Relaxed structures from a DFT study of an adlayer of SiCl on Si-terminated TiSi(210) (axes b < c < a)

They can include metastable forms and reference structures, such as a clean host or a free molecule. Learned potentials proposed many of the starting structures, and made any amorphous part.

A slab (Cl9Si41Ti32), relaxed in rev-vdW-DF2 with the first 36 atoms held:
82
Lattice="10.9641 0 0 -4.5495 8.8918 0 0 0 25" pbc="T T F"
Si -0.157 1.901 6
Si 4.657 3.206 6
Si -2.432 6.347 6
Si 2.382 7.652 6
Ti 2.087 3.151 6.142
Ti 6.984 4.295 6.142
Ti -0.188 7.597 6.142
Ti 4.709 8.741 6.142
Ti 1.447 0.019 6.636
Ti 6.344 1.162 6.636
Ti -0.828 4.465 6.636
Ti 4.069 5.608 6.636
Si 3.774 1.107 6.778
Si 8.588 2.413 6.778
Si 1.499 5.553 6.778
Si 6.313 6.859 6.778
Si 8.401 0.67 8.426
Si 2.251 1.975 8.426
Si 6.126 5.116 8.426
Si -0.024 6.421 8.426
Ti -0.319 1.92 8.568
Ti 4.578 3.064 8.568
Ti -2.594 6.366 8.568
Ti 2.303 7.51 8.568
Ti 7.73 3.234 9.062
Ti 1.663 4.377 9.062
Ti 5.455 7.68 9.062
Ti -0.612 8.823 9.062
Si 6.182 1.181 9.204
Si -0.907 4.322 9.204
Si 3.907 5.627 9.204
Si -3.182 8.768 9.204
Si -0.155 0.744 10.852
Si 3.72 3.885 10.852
Si -2.43 5.19 10.852
Si 1.445 8.331 10.852
Ti 8.236 0.657 11.043
Ti 2.164 1.851 11.041
Ti 5.968 5.122 10.985
Ti -0.108 6.281 11.005
Ti 5.33 1.998 11.476
Ti -0.739 3.144 11.527
Ti 3.065 6.467 11.504
Ti -3.01 7.612 11.473
Si 7.672 3.073 11.638
Si 5.388 7.529 11.647
Si -0.764 8.822 11.617
Si 1.502 4.427 11.702
Si 6.134 3.919 13.237
Ti -0.158 0.602 13.418
Si 1.297 2.748 13.396
Ti 3.582 3.962 13.362
Ti -2.545 5.065 13.351
Si -0.919 7.095 13.375
Ti 1.327 8.385 13.364
Si 3.964 8.352 13.431
Ti 2.921 0.796 13.796
Ti 5.595 6.263 13.92
Si -3.148 7.517 14.025
Si 5.163 1.9 14.065
Ti 7.831 1.952 14.075
Si -0.897 3.302 14.213
Ti 0.717 5.276 14.206
Si 2.996 6.366 14.186
Si 3.07 2.979 15.634
Si 7.476 4.389 15.565
Si 0.031 8.592 15.626
Si 6.907 0.197 15.691
Si 9.714 1.462 15.684
Si 0.891 0.148 15.801
Si 4.847 4.612 15.821
Si 6.166 2.456 16.245
Cl -0.184 6.607 16.445
Cl 1.364 4.035 16.527
Si 2.922 0.955 16.737
Cl 6.613 7.649 17.218
Cl 3.091 8.042 17.313
Cl 8.226 4.843 17.462
Cl 9.87 1.872 17.712
Cl 4.421 5.167 17.797
Cl 6.238 2.275 18.321
Cl 2.941 0.824 18.803

A slab (Cl10Si42Ti32), relaxed in rev-vdW-DF2 with the first 36 atoms held:
84
Lattice="10.9641 0 0 -4.5495 8.8918 0 0 0 25" pbc="T T F"
Si -0.157 1.901 6
Si 4.657 3.206 6
Si -2.432 6.347 6
Si 2.382 7.652 6
Ti 2.087 3.151 6.142
Ti 6.984 4.295 6.142
Ti -0.188 7.597 6.142
Ti 4.709 8.741 6.142
Ti 1.447 0.019 6.636
Ti 6.344 1.162 6.636
Ti -0.828 4.465 6.636
Ti 4.069 5.608 6.636
Si 3.774 1.107 6.778
Si 8.588 2.413 6.778
Si 1.499 5.553 6.778
Si 6.313 6.859 6.778
Si 8.401 0.67 8.426
Si 2.251 1.975 8.426
Si 6.126 5.116 8.426
Si -0.024 6.421 8.426
Ti -0.319 1.92 8.568
Ti 4.578 3.064 8.568
Ti -2.594 6.366 8.568
Ti 2.303 7.51 8.568
Ti 7.73 3.234 9.062
Ti 1.663 4.377 9.062
Ti 5.455 7.68 9.062
Ti -0.612 8.823 9.062
Si 6.182 1.181 9.204
Si -0.907 4.322 9.204
Si 3.907 5.627 9.204
Si -3.182 8.768 9.204
Si -0.155 0.744 10.852
Si 3.72 3.885 10.852
Si -2.43 5.19 10.852
Si 1.445 8.331 10.852
Ti 8.243 0.686 10.96
Ti 2.175 1.834 10.993
Ti 5.963 5.1 11.026
Ti -0.109 6.299 11.022
Ti 5.345 2.011 11.532
Ti -0.725 3.16 11.47
Ti 3.05 6.447 11.518
Ti -2.995 7.601 11.515
Si 1.51 4.393 11.638
Si 5.397 7.514 11.61
Si 7.686 3.067 11.687
Si -0.759 8.862 11.694
Si 3.854 8.387 13.172
Ti -0.264 0.627 13.307
Si 1.296 2.651 13.293
Ti -2.45 5.091 13.335
Ti 3.571 3.929 13.39
Si 6.188 3.956 13.359
Si -0.981 7.128 13.374
Ti 1.278 8.328 13.533
Ti 0.649 5.184 13.913
Ti 5.49 6.396 13.98
Ti 2.829 0.78 14.059
Ti 7.769 1.85 14.108
Si -0.907 3.122 14.087
Si 5.15 1.903 14.172
Si 2.904 6.377 14.19
Si -3.271 7.607 14.225
Si 9.678 0.048 15.464
Si 2.166 3.933 15.505
Si 8.103 4.108 15.606
Si 4.776 4.335 15.608
Si 2.853 8.36 15.665
Si -0.019 8.606 15.687
Si 6.792 6.012 16.226
Cl 1.997 1.928 16.291
Si -0.255 5.759 16.267
Si 6.371 2.674 16.366
Si -2.057 7.415 16.394
Cl -1.356 3.923 17.23
Cl 10.27 0.587 17.387
Cl 4.8 0.882 17.448
Cl 3.266 4.664 17.369
Cl 2.861 8.002 17.707
Cl 0.489 6.088 18.214
Cl 6.051 6.053 18.204
Cl -2.321 8.181 18.319
Cl 6.93 2.737 18.399

A slab (Cl10Si42Ti32), relaxed in rev-vdW-DF2 with the first 36 atoms held:
84
Lattice="10.9641 0 0 -4.5495 8.8918 0 0 0 25" pbc="T T F"
Si -0.157 1.901 6
Si 4.657 3.206 6
Si -2.432 6.347 6
Si 2.382 7.652 6
Ti 2.087 3.151 6.142
Ti 6.984 4.295 6.142
Ti -0.188 7.597 6.142
Ti 4.709 8.741 6.142
Ti 1.447 0.019 6.636
Ti 6.344 1.162 6.636
Ti -0.828 4.465 6.636
Ti 4.069 5.608 6.636
Si 3.774 1.107 6.778
Si 8.588 2.413 6.778
Si 1.499 5.553 6.778
Si 6.313 6.859 6.778
Si 8.401 0.67 8.426
Si 2.251 1.975 8.426
Si 6.126 5.116 8.426
Si -0.024 6.421 8.426
Ti -0.319 1.92 8.568
Ti 4.578 3.064 8.568
Ti -2.594 6.366 8.568
Ti 2.303 7.51 8.568
Ti 7.73 3.234 9.062
Ti 1.663 4.377 9.062
Ti 5.455 7.68 9.062
Ti -0.612 8.823 9.062
Si 6.182 1.181 9.204
Si -0.907 4.322 9.204
Si 3.907 5.627 9.204
Si -3.182 8.768 9.204
Si -0.155 0.744 10.852
Si 3.72 3.885 10.852
Si -2.43 5.19 10.852
Si 1.445 8.331 10.852
Ti 8.236 0.715 10.999
Ti 2.169 1.823 11.005
Ti 5.956 5.124 11.034
Ti -0.104 6.262 11.004
Ti 5.306 1.99 11.513
Ti -0.751 3.158 11.473
Ti 3.064 6.435 11.542
Ti -3.021 7.592 11.465
Si 7.604 3.115 11.62
Si 1.51 4.404 11.615
Si 5.375 7.556 11.595
Si -0.759 8.812 11.578
Si 3.855 8.351 13.25
Si 1.29 2.706 13.256
Si -1.053 7.123 13.258
Ti -2.573 5.06 13.404
Ti -0.232 0.632 13.47
Ti 3.535 3.893 13.46
Si 6.141 3.904 13.464
Ti 1.218 8.261 13.618
Ti 2.961 0.774 13.753
Ti 7.871 1.882 13.822
Ti 5.587 6.347 13.793
Ti 0.644 5.276 13.882
Si -0.954 3.181 14.041
Si 5.287 1.825 14.147
Si -3.183 7.652 14.115
Si 2.998 6.309 14.295
Si 1.202 1.48 15.534
Si -1.232 5.085 15.594
Si 7.041 0.257 15.695
Si 9.411 0.785 15.674
Si 3.485 2.373 15.656
Si 7.165 5.702 15.742
Si 1.736 3.986 15.801
Si -0.027 7.345 15.807
Si 4.634 7.281 15.952
Si -2.337 7.175 16.901
Cl 6.55 4.192 17.067
Cl 1.445 0.264 17.45
Cl -1.115 4.304 17.488
Cl 4.056 2.026 17.6
Cl 6.792 0.845 17.658
Cl 9.724 1.384 17.657
Cl 2.131 4.47 17.787
Cl 0.73 7.158 17.751
Cl 4.549 6.803 17.962
Cl -2.353 6.758 18.964

A slab (Cl10Si42Ti32), relaxed in rev-vdW-DF2 with the first 36 atoms held:
84
Lattice="10.9641 0 0 -4.5495 8.8918 0 0 0 25" pbc="T T F"
Si -0.157 1.901 6
Si 4.657 3.206 6
Si -2.432 6.347 6
Si 2.382 7.652 6
Ti 2.087 3.151 6.142
Ti 6.984 4.295 6.142
Ti -0.188 7.597 6.142
Ti 4.709 8.741 6.142
Ti 1.447 0.019 6.636
Ti 6.344 1.162 6.636
Ti -0.828 4.465 6.636
Ti 4.069 5.608 6.636
Si 3.774 1.107 6.778
Si 8.588 2.413 6.778
Si 1.499 5.553 6.778
Si 6.313 6.859 6.778
Si 8.401 0.67 8.426
Si 2.251 1.975 8.426
Si 6.126 5.116 8.426
Si -0.024 6.421 8.426
Ti -0.319 1.92 8.568
Ti 4.578 3.064 8.568
Ti -2.594 6.366 8.568
Ti 2.303 7.51 8.568
Ti 7.73 3.234 9.062
Ti 1.663 4.377 9.062
Ti 5.455 7.68 9.062
Ti -0.612 8.823 9.062
Si 6.182 1.181 9.204
Si -0.907 4.322 9.204
Si 3.907 5.627 9.204
Si -3.182 8.768 9.204
Si -0.155 0.744 10.852
Si 3.72 3.885 10.852
Si -2.43 5.19 10.852
Si 1.445 8.331 10.852
Ti 8.237 0.666 11.025
Ti 2.179 1.828 10.994
Ti 5.961 5.153 10.973
Ti -0.122 6.285 11.047
Ti 5.317 2 11.496
Ti -0.72 3.135 11.475
Ti 3.06 6.463 11.522
Ti -3.018 7.59 11.532
Si 7.672 3.08 11.6
Si 1.515 4.397 11.616
Si 5.37 7.547 11.695
Si -0.767 8.83 11.654
Si 6.137 3.925 13.172
Si 1.339 2.666 13.315
Ti 3.593 3.947 13.341
Ti -0.187 0.609 13.375
Ti -2.541 5.04 13.426
Ti 1.29 8.427 13.45
Si 3.891 8.451 13.424
Si -0.909 7.161 13.464
Ti 2.933 0.816 13.944
Ti 7.827 1.993 13.947
Ti 0.692 5.177 13.88
Si -0.871 3.16 14.006
Ti 5.57 6.271 14.044
Si -3.15 7.579 14.131
Si 5.237 1.929 14.184
Si 2.91 6.376 14.189
Si 2.36 3.937 15.517
Si -1.173 5.56 15.475
Si 4.897 3.925 15.631
Si 7.296 4.229 15.556
Si 9.729 1.49 15.668
Si 6.162 8.192 15.77
Si 1.101 8.203 16.117
Cl 2.326 1.694 16.155
Si 4.058 7.042 16.255
Si 7.748 0.393 16.456
Si 1.288 5.819 16.521
Cl -1.611 6.786 17.069
Cl -0.528 2.641 17.252
Cl 4.59 3.366 17.628
Cl 7.621 4.293 17.628
Cl -4.109 8.366 17.721
Cl 4.78 0.2 17.807
Cl 4.244 6.455 18.238
Cl 7.932 0.91 18.464
Cl 0.952 5.222 18.499

A slab (Cl10Si42Ti32), relaxed in rev-vdW-DF2 with the first 36 atoms held:
84
Lattice="10.9641 0 0 -4.5495 8.8918 0 0 0 25" pbc="T T F"
Si -0.157 1.901 6
Si 4.657 3.206 6
Si -2.432 6.347 6
Si 2.382 7.652 6
Ti 2.087 3.151 6.142
Ti 6.984 4.295 6.142
Ti -0.188 7.597 6.142
Ti 4.709 8.741 6.142
Ti 1.447 0.019 6.636
Ti 6.344 1.162 6.636
Ti -0.828 4.465 6.636
Ti 4.069 5.608 6.636
Si 3.774 1.107 6.778
Si 8.588 2.413 6.778
Si 1.499 5.553 6.778
Si 6.313 6.859 6.778
Si 8.401 0.67 8.426
Si 2.251 1.975 8.426
Si 6.126 5.116 8.426
Si -0.024 6.421 8.426
Ti -0.319 1.92 8.568
Ti 4.578 3.064 8.568
Ti -2.594 6.366 8.568
Ti 2.303 7.51 8.568
Ti 7.73 3.234 9.062
Ti 1.663 4.377 9.062
Ti 5.455 7.68 9.062
Ti -0.612 8.823 9.062
Si 6.182 1.181 9.204
Si -0.907 4.322 9.204
Si 3.907 5.627 9.204
Si -3.182 8.768 9.204
Si -0.155 0.744 10.852
Si 3.72 3.885 10.852
Si -2.43 5.19 10.852
Si 1.445 8.331 10.852
Ti 8.235 0.692 10.982
Ti 2.161 1.847 11.043
Ti 5.953 5.115 11.022
Ti -0.093 6.27 11.014
Ti 5.317 2.002 11.479
Ti -0.754 3.147 11.509
Ti 3.054 6.436 11.48
Ti -3.011 7.597 11.53
Si 7.626 3.103 11.572
Si 5.369 7.549 11.574
Si -0.75 8.838 11.631
Si 1.502 4.382 11.721
Si 3.848 8.355 13.235
Si -0.993 7.14 13.293
Ti -0.276 0.586 13.39
Ti 3.596 3.861 13.411
Si 6.195 3.881 13.367
Ti -2.477 5.021 13.368
Si 1.301 2.679 13.468
Ti 1.296 8.319 13.636
Ti 7.845 1.892 13.752
Ti 5.544 6.353 13.797
Ti 2.942 0.805 13.862
Si 2.911 6.254 14.046
Si 5.27 1.852 14.129
Si -0.924 3.166 14.124
Ti 0.566 5.256 14.153
Si -3.218 7.661 14.202
Si 4.521 4.835 15.542
Si 7.149 5.541 15.452
Si 9.517 1.315 15.576
Si 4.987 7.84 15.734
Si 7.352 0.215 15.752
Si 3.067 2.508 15.767
Si -1.448 5.713 15.818
Si 0.379 7.409 15.866
Si -1.784 8.421 16.047
Si 1.509 4.166 16.499
Cl 6.346 4.171 16.974
Cl 3.391 5.483 17.277
Cl -0.805 1.972 17.411
Cl 4.171 2.151 17.54
Cl 7.096 0.891 17.721
Cl 5.625 7.524 17.722
Cl -1.726 5.141 17.815
Cl 0.808 7.22 17.906
Cl -2.45 8.634 17.976
Cl 1.182 3.918 18.575

A slab (Cl11Si43Ti32), relaxed in rev-vdW-DF2 with the first 36 atoms held:
86
Lattice="10.9641 0 0 -4.5495 8.8918 0 0 0 25" pbc="T T F"
Si -0.157 1.901 6
Si 4.657 3.206 6
Si -2.432 6.347 6
Si 2.382 7.652 6
Ti 2.087 3.151 6.142
Ti 6.984 4.295 6.142
Ti -0.188 7.597 6.142
Ti 4.709 8.741 6.142
Ti 1.447 0.019 6.636
Ti 6.344 1.162 6.636
Ti -0.828 4.465 6.636
Ti 4.069 5.608 6.636
Si 3.774 1.107 6.778
Si 8.588 2.413 6.778
Si 1.499 5.553 6.778
Si 6.313 6.859 6.778
Si 8.401 0.67 8.426
Si 2.251 1.975 8.426
Si 6.126 5.116 8.426
Si -0.024 6.421 8.426
Ti -0.319 1.92 8.568
Ti 4.578 3.064 8.568
Ti -2.594 6.366 8.568
Ti 2.303 7.51 8.568
Ti 7.73 3.234 9.062
Ti 1.663 4.377 9.062
Ti 5.455 7.68 9.062
Ti -0.612 8.823 9.062
Si 6.182 1.181 9.204
Si -0.907 4.322 9.204
Si 3.907 5.627 9.204
Si -3.182 8.768 9.204
Si -0.155 0.744 10.852
Si 3.72 3.885 10.852
Si -2.43 5.19 10.852
Si 1.445 8.331 10.852
Ti 8.24 0.653 11.026
Ti 2.172 1.824 11.023
Ti 5.961 5.139 10.97
Ti -0.106 6.286 11.038
Ti 5.319 2.002 11.467
Ti 3.058 6.457 11.489
Ti -3.003 7.613 11.515
Ti -0.736 3.136 11.556
Si 7.677 3.068 11.562
Si 1.509 4.388 11.63
Si 5.388 7.526 11.658
Si -0.756 8.835 11.706
Si 6.152 3.901 13.13
Ti -2.521 5.031 13.345
Ti -0.288 0.608 13.379
Si 1.268 2.682 13.367
Ti 3.61 3.992 13.371
Si -0.954 7.085 13.436
Si 3.915 8.324 13.374
Ti 1.321 8.37 13.513
Ti 7.757 1.878 13.808
Ti 0.71 5.26 13.848
Ti 2.84 0.776 14.011
Ti 5.587 6.239 14.021
Si 5.153 1.948 14.104
Si 2.979 6.375 14.15
Si -3.189 7.474 14.092
Si -0.958 3.223 14.325
Si 2.339 3.72 15.404
Si 7.342 4.026 15.434
Si 5 4.093 15.506
Si 0.654 0.262 15.626
Si -0.225 8.417 15.554
Si 9.273 1.22 15.686
Si 6.89 0.124 15.872
Cl 1.092 5.246 16.369
Si 2.221 1.725 16.502
Si -0.141 2.597 16.726
Si 5.267 6.44 17.198
Cl -0.793 7.373 17.248
Cl 5.833 1.355 17.329
Cl 8.12 4.412 17.346
Cl -3.999 8.12 17.501
Cl 4.138 4.219 17.567
Si 3.411 7.857 17.741
Cl 2.733 1.478 18.486
Cl -0.198 3.17 18.712
Cl 8.667 0.491 18.971
Cl 2.102 6.858 19.005
Cl 5.868 6.041 19.227

A slab (Cl11Si43Ti32), relaxed in rev-vdW-DF2 with the first 36 atoms held:
86
Lattice="10.9641 0 0 -4.5495 8.8918 0 0 0 25" pbc="T T F"
Si -0.157 1.901 6
Si 4.657 3.206 6
Si -2.432 6.347 6
Si 2.382 7.652 6
Ti 2.087 3.151 6.142
Ti 6.984 4.295 6.142
Ti -0.188 7.597 6.142
Ti 4.709 8.741 6.142
Ti 1.447 0.019 6.636
Ti 6.344 1.162 6.636
Ti -0.828 4.465 6.636
Ti 4.069 5.608 6.636
Si 3.774 1.107 6.778
Si 8.588 2.413 6.778
Si 1.499 5.553 6.778
Si 6.313 6.859 6.778
Si 8.401 0.67 8.426
Si 2.251 1.975 8.426
Si 6.126 5.116 8.426
Si -0.024 6.421 8.426
Ti -0.319 1.92 8.568
Ti 4.578 3.064 8.568
Ti -2.594 6.366 8.568
Ti 2.303 7.51 8.568
Ti 7.73 3.234 9.062
Ti 1.663 4.377 9.062
Ti 5.455 7.68 9.062
Ti -0.612 8.823 9.062
Si 6.182 1.181 9.204
Si -0.907 4.322 9.204
Si 3.907 5.627 9.204
Si -3.182 8.768 9.204
Si -0.155 0.744 10.852
Si 3.72 3.885 10.852
Si -2.43 5.19 10.852
Si 1.445 8.331 10.852
Ti 8.237 0.637 11.036
Ti 2.173 1.831 11.011
Ti 5.964 5.135 10.98
Ti -0.107 6.289 11.029
Ti 5.322 2 11.484
Ti -0.719 3.144 11.537
Ti 3.056 6.464 11.543
Ti -3.017 7.611 11.51
Si 7.699 3.053 11.591
Si 1.521 4.401 11.614
Si 5.381 7.524 11.675
Si -0.767 8.828 11.683
Si 6.171 3.89 13.139
Ti -0.272 0.621 13.329
Si 1.283 2.689 13.341
Ti -2.518 5.055 13.341
Ti 3.611 4.015 13.369
Si -0.985 7.097 13.438
Si 3.904 8.347 13.431
Ti 1.247 8.377 13.458
Ti 0.702 5.283 13.802
Ti 7.771 1.919 13.931
Ti 2.839 0.767 13.967
Ti 5.641 6.232 14.001
Si 5.146 1.96 14.1
Si -3.202 7.53 14.129
Si -0.915 3.21 14.282
Si 2.996 6.372 14.372
Si 2.314 3.693 15.413
Si 5.057 4.052 15.499
Si 7.405 4.117 15.476
Si 6.902 0.122 15.633
Si 0.588 0.561 15.62
Si -0.214 8.564 15.634
Cl 0.919 5.18 16.276
Si 2.498 1.621 16.384
Si 8.444 1.831 16.483
Si -0.337 2.529 16.547
Si 3.3 7.215 16.77
Si 5.537 6.552 17.049
Cl -0.988 7.265 17.07
Cl 5.467 0.885 17.248
Cl 8.119 4.738 17.383
Cl 4.304 4.019 17.522
Cl -4.166 8.34 17.538
Cl 2.7 1.385 18.428
Cl 8.027 1.564 18.528
Cl 0.006 3.185 18.516
Cl 2.259 6.914 18.554
Cl 5.699 6.165 19.141

A slab (Cl11Si43Ti32), relaxed in rev-vdW-DF2 with the first 36 atoms held:
86
Lattice="10.9641 0 0 -4.5495 8.8918 0 0 0 25" pbc="T T F"
Si -0.157 1.901 6
Si 4.657 3.206 6
Si -2.432 6.347 6
Si 2.382 7.652 6
Ti 2.087 3.151 6.142
Ti 6.984 4.295 6.142
Ti -0.188 7.597 6.142
Ti 4.709 8.741 6.142
Ti 1.447 0.019 6.636
Ti 6.344 1.162 6.636
Ti -0.828 4.465 6.636
Ti 4.069 5.608 6.636
Si 3.774 1.107 6.778
Si 8.588 2.413 6.778
Si 1.499 5.553 6.778
Si 6.313 6.859 6.778
Si 8.401 0.67 8.426
Si 2.251 1.975 8.426
Si 6.126 5.116 8.426
Si -0.024 6.421 8.426
Ti -0.319 1.92 8.568
Ti 4.578 3.064 8.568
Ti -2.594 6.366 8.568
Ti 2.303 7.51 8.568
Ti 7.73 3.234 9.062
Ti 1.663 4.377 9.062
Ti 5.455 7.68 9.062
Ti -0.612 8.823 9.062
Si 6.182 1.181 9.204
Si -0.907 4.322 9.204
Si 3.907 5.627 9.204
Si -3.182 8.768 9.204
Si -0.155 0.744 10.852
Si 3.72 3.885 10.852
Si -2.43 5.19 10.852
Si 1.445 8.331 10.852
Ti 8.243 0.693 10.953
Ti 2.162 1.829 11.037
Ti 5.96 5.121 11.005
Ti -0.104 6.276 11.037
Ti 5.319 2.018 11.482
Ti -0.739 3.138 11.531
Ti 3.039 6.428 11.505
Ti -3.009 7.594 11.5
Si 7.673 3.088 11.626
Si 1.503 4.371 11.639
Si 5.391 7.52 11.587
Si -0.768 8.825 11.672
Si 3.782 8.317 13.109
Ti -0.27 0.577 13.34
Si 6.158 3.962 13.265
Si 1.264 2.686 13.415
Ti 3.558 3.998 13.407
Si -1.007 7.053 13.392
Ti 1.214 8.353 13.429
Ti -2.496 5.01 13.519
Ti 7.797 1.786 13.842
Ti 0.691 5.248 13.859
Ti 5.5 6.393 13.928
Ti 2.853 0.723 13.985
Si 5.152 1.94 14.066
Si -3.226 7.506 14.111
Si 2.93 6.437 14.285
Si -0.928 3.095 14.372
Si 4.735 8.713 15.26
Si 5.01 4.383 15.539
Si -0.223 8.271 15.494
Si 7.109 3.343 15.63
Si 2.511 3.655 15.616
Si 6.802 0.221 15.745
Si 0.7 0.743 15.706
Cl -2.529 5.023 16.218
Cl 0.964 5.113 16.29
Si 2.773 1.518 16.422
Si 5.459 6.671 16.709
Si -0.475 2.506 16.86
Si 3.231 7.299 16.983
Cl -0.602 7.349 17.312
Cl 5.875 1.301 17.4
Cl -3.864 8.127 17.36
Cl 3.843 4.205 17.538
Cl 8.963 1.481 17.904
Cl 2.828 1.291 18.477
Cl 6.151 5.692 18.538
Cl 0.237 3.414 18.623
Cl 2.585 7.272 18.973

A slab (Cl11Si43Ti32), relaxed in rev-vdW-DF2 with the first 36 atoms held:
86
Lattice="10.9641 0 0 -4.5495 8.8918 0 0 0 25" pbc="T T F"
Si -0.157 1.901 6
Si 4.657 3.206 6
Si -2.432 6.347 6
Si 2.382 7.652 6
Ti 2.087 3.151 6.142
Ti 6.984 4.295 6.142
Ti -0.188 7.597 6.142
Ti 4.709 8.741 6.142
Ti 1.447 0.019 6.636
Ti 6.344 1.162 6.636
Ti -0.828 4.465 6.636
Ti 4.069 5.608 6.636
Si 3.774 1.107 6.778
Si 8.588 2.413 6.778
Si 1.499 5.553 6.778
Si 6.313 6.859 6.778
Si 8.401 0.67 8.426
Si 2.251 1.975 8.426
Si 6.126 5.116 8.426
Si -0.024 6.421 8.426
Ti -0.319 1.92 8.568
Ti 4.578 3.064 8.568
Ti -2.594 6.366 8.568
Ti 2.303 7.51 8.568
Ti 7.73 3.234 9.062
Ti 1.663 4.377 9.062
Ti 5.455 7.68 9.062
Ti -0.612 8.823 9.062
Si 6.182 1.181 9.204
Si -0.907 4.322 9.204
Si 3.907 5.627 9.204
Si -3.182 8.768 9.204
Si -0.155 0.744 10.852
Si 3.72 3.885 10.852
Si -2.43 5.19 10.852
Si 1.445 8.331 10.852
Ti 8.24 0.685 10.978
Ti 2.149 1.841 11.037
Ti 5.964 5.119 10.986
Ti -0.095 6.275 11.011
Ti 5.321 2 11.471
Ti 3.06 6.452 11.543
Ti -2.997 7.606 11.485
Ti -0.717 3.143 11.573
Si 7.667 3.084 11.614
Si 5.404 7.521 11.62
Si -0.772 8.837 11.626
Si 1.52 4.415 11.714
Si 6.148 3.925 13.233
Si 3.847 8.407 13.204
Ti -2.498 5.054 13.345
Si -0.948 7.098 13.338
Ti 1.289 8.429 13.287
Ti -0.194 0.575 13.364
Si 1.304 2.68 13.405
Ti 3.565 4.013 13.604
Ti 2.96 0.721 13.924
Ti 7.85 1.913 13.881
Ti 5.569 6.34 13.899
Si 5.206 1.949 14.115
Ti 0.726 5.276 14.051
Si -3.147 7.507 14.126
Si -0.916 3.239 14.434
Si 2.984 6.566 14.428
Si 4.997 8.581 15.34
Si 7.453 4.082 15.498
Si 0.195 8.368 15.492
Si 1.064 1.046 15.606
Si 6.94 0.423 15.676
Cl 2.224 4.179 15.775
Si 5.223 4.509 15.947
Cl -0.082 6.405 16.337
Si 3.397 1.025 16.634
Si -0.331 2.574 16.761
Si 3.217 7.392 16.845
Cl 7.03 7.609 17.343
Cl 8.379 4.555 17.351
Si 5.263 6.412 17.427
Si 4.492 2.907 17.56
Cl 9.368 1.321 17.881
Cl 0.368 3.767 18.289
Cl 6.189 2.101 18.446
Cl 3.099 0.024 18.46
Cl 2.171 7.391 18.682
Cl 3.378 3.525 19.175
Cl 5.424 6.021 19.462

A slab (Cl12Si44Ti32), relaxed in rev-vdW-DF2 with the first 36 atoms held:
88
Lattice="10.9641 0 0 -4.5495 8.8918 0 0 0 25" pbc="T T F"
Si -0.157 1.901 6
Si 4.657 3.206 6
Si -2.432 6.347 6
Si 2.382 7.652 6
Ti 2.087 3.151 6.142
Ti 6.984 4.295 6.142
Ti -0.188 7.597 6.142
Ti 4.709 8.741 6.142
Ti 1.447 0.019 6.636
Ti 6.344 1.162 6.636
Ti -0.828 4.465 6.636
Ti 4.069 5.608 6.636
Si 3.774 1.107 6.778
Si 8.588 2.413 6.778
Si 1.499 5.553 6.778
Si 6.313 6.859 6.778
Si 8.401 0.67 8.426
Si 2.251 1.975 8.426
Si 6.126 5.116 8.426
Si -0.024 6.421 8.426
Ti -0.319 1.92 8.568
Ti 4.578 3.064 8.568
Ti -2.594 6.366 8.568
Ti 2.303 7.51 8.568
Ti 7.73 3.234 9.062
Ti 1.663 4.377 9.062
Ti 5.455 7.68 9.062
Ti -0.612 8.823 9.062
Si 6.182 1.181 9.204
Si -0.907 4.322 9.204
Si 3.907 5.627 9.204
Si -3.182 8.768 9.204
Si -0.155 0.744 10.852
Si 3.72 3.885 10.852
Si -2.43 5.19 10.852
Si 1.445 8.331 10.852
Ti 8.25 0.653 11.04
Ti 2.155 1.856 11.021
Ti 5.973 5.108 11.015
Ti -0.089 6.281 10.965
Ti -2.999 7.588 11.441
Ti -0.752 3.133 11.502
Ti 5.326 2.02 11.556
Ti 3.061 6.459 11.572
Si -0.759 8.859 11.599
Si 7.657 3.076 11.732
Si 1.501 4.401 11.69
Si 5.403 7.519 11.741
Si -1.01 7.08 13.154
Ti -0.162 0.665 13.312
Ti 3.604 3.959 13.288
Ti 1.314 8.319 13.309
Si 1.401 2.706 13.44
Si 6.155 4.01 13.442
Ti -2.476 5.048 13.383
Si 3.924 8.372 13.476
Ti 2.984 0.686 13.979
Si -3.19 7.644 13.989
Si -0.806 3.24 14.081
Ti 0.631 5.398 14.055
Si 5.238 1.833 14.213
Ti 7.879 1.86 14.254
Si 2.96 6.266 14.352
Ti 5.565 6.369 14.42
Si -0.183 7.816 15.27
Si 3.238 2.792 15.377
Si 10.128 1.276 15.633
Si 7.777 5.963 15.724
Si 8.383 3.726 15.805
Si 6.261 2.522 16.212
Si 2.121 0.423 16.354
Si 4.03 7.073 16.368
Si 8.079 0.471 16.529
Si 5.787 4.822 16.495
Si 6.393 8.126 16.496
Si 0.834 5.769 16.613
Cl 0.458 2.297 17.027
Cl 3.178 3.657 17.264
Cl 0.95 7.891 17.335
Cl -2.02 6.602 17.366
Cl 8.918 3.625 17.803
Cl 5.587 1.892 18.064
Cl 2.808 0.635 18.323
Cl 3.47 6.468 18.29
Cl 8.273 0.749 18.587
Cl 6.112 4.959 18.552
Cl 0.595 5.091 18.589
Cl 6.347 8.06 18.599
